Relaxed point defects in Bi2O2S (Pnnm)

Each is one defect in a periodic cell, named by the atoms that it adds and removes. Nearby atoms may have rearranged, and its site needn't be the most stable one. Unless it was free, the lattice is the bulk crystal's, which may come from another functional.

One Bi vacancy (Bi31O32S16, net moment 1 μB), relaxed in r2SCAN:
79
Lattice="-7.84 0 7.6978 -7.84 0 -7.6978 -15.6801 -11.965 0" pbc="T T T"
S -13.812 -5.849 -5.871
Bi -10.138 -1.853 -5.879
O -19.353 -9.047 -5.76
O -12.063 -2.975 -5.821
Bi -21.064 -10.394 -5.61
Bi -19.252 -7.811 -3.857
Bi -12.203 -4.288 -3.921
Bi -16.022 -4.206 -3.935
O -14.028 -2.992 -3.921
O -10.094 -3.024 -3.879
S -4.066 -0.002 -3.912
O -21.24 -9.069 -3.789
O -17.369 -8.93 -3.84
S -7.963 -0.127 -3.77
Bi -15.297 -7.727 -3.609
O -15.333 -9.066 -1.955
O -23.242 -9.016 -1.962
S -17.735 -5.861 -2.015
S -13.825 -5.817 -2.031
O -15.983 -3.021 -2.021
O -12.068 -2.954 -2.005
Bi -10.18 -1.721 -2.04
Bi -6.32 -1.702 -2.033
Bi -25.062 -10.259 -1.877
O -19.309 -9.011 -1.91
S -9.911 -6.055 -1.858
O -8.15 -2.96 -1.946
Bi -14.133 -1.795 -1.935
Bi -21.116 -10.267 -1.842
Bi -17.124 -10.213 -1.829
Bi -16.226 -4.553 -0.189
Bi -12.134 -4.209 -0.117
O -17.876 -3.048 -0.068
O -13.993 -3.01 -0.053
O -10.101 -2.963 -0.059
O -6.202 -3.009 -0.052
S -23.543 -11.912 -0.028
O -17.41 -9.064 0.043
O -25.187 -8.906 -0.009
O -21.269 -8.913 -0.01
Bi -19.098 -7.764 0.041
Bi -23.085 -7.669 -0.023
Bi -11.213 -7.6 0.023
Bi -20.155 -4.371 -0.033
Bi -8.221 -4.2 -0.049
S -15.831 -0.133 -0.01
S -3.984 -0.114 -0.034
S -11.803 -0.014 -0.028
S -9.974 -6.012 1.829
S -13.994 -5.538 1.798
Bi -14.157 -1.805 1.84
Bi -10.226 -1.699 1.82
Bi -6.232 -1.704 1.844
Bi -17.202 -10.293 1.868
Bi -21.214 -10.178 1.904
O -23.212 -8.95 1.916
O -19.359 -8.964 1.937
S -17.705 -5.891 1.888
O -15.964 -3.07 1.913
O -12.055 -2.949 1.876
O -8.134 -2.924 1.85
Bi -24.983 -10.223 1.976
O -13.504 -6.997 2.043
O -15.368 -9.26 2.095
Bi -15.332 -7.916 3.748
S -23.495 -11.916 3.773
O -21.282 -8.969 3.828
Bi -16.067 -4.284 3.791
O -14.013 -3.022 3.809
O -10.096 -2.987 3.773
S -19.718 -11.915 3.882
O -17.4 -8.957 3.873
Bi -19.225 -7.757 3.9
Bi -12.041 -4.164 3.877
Bi -21.111 -10.384 5.588
O -12.025 -2.959 5.695
O -19.421 -9.01 5.783
S -13.79 -5.893 5.776
Bi -10.166 -1.75 5.824
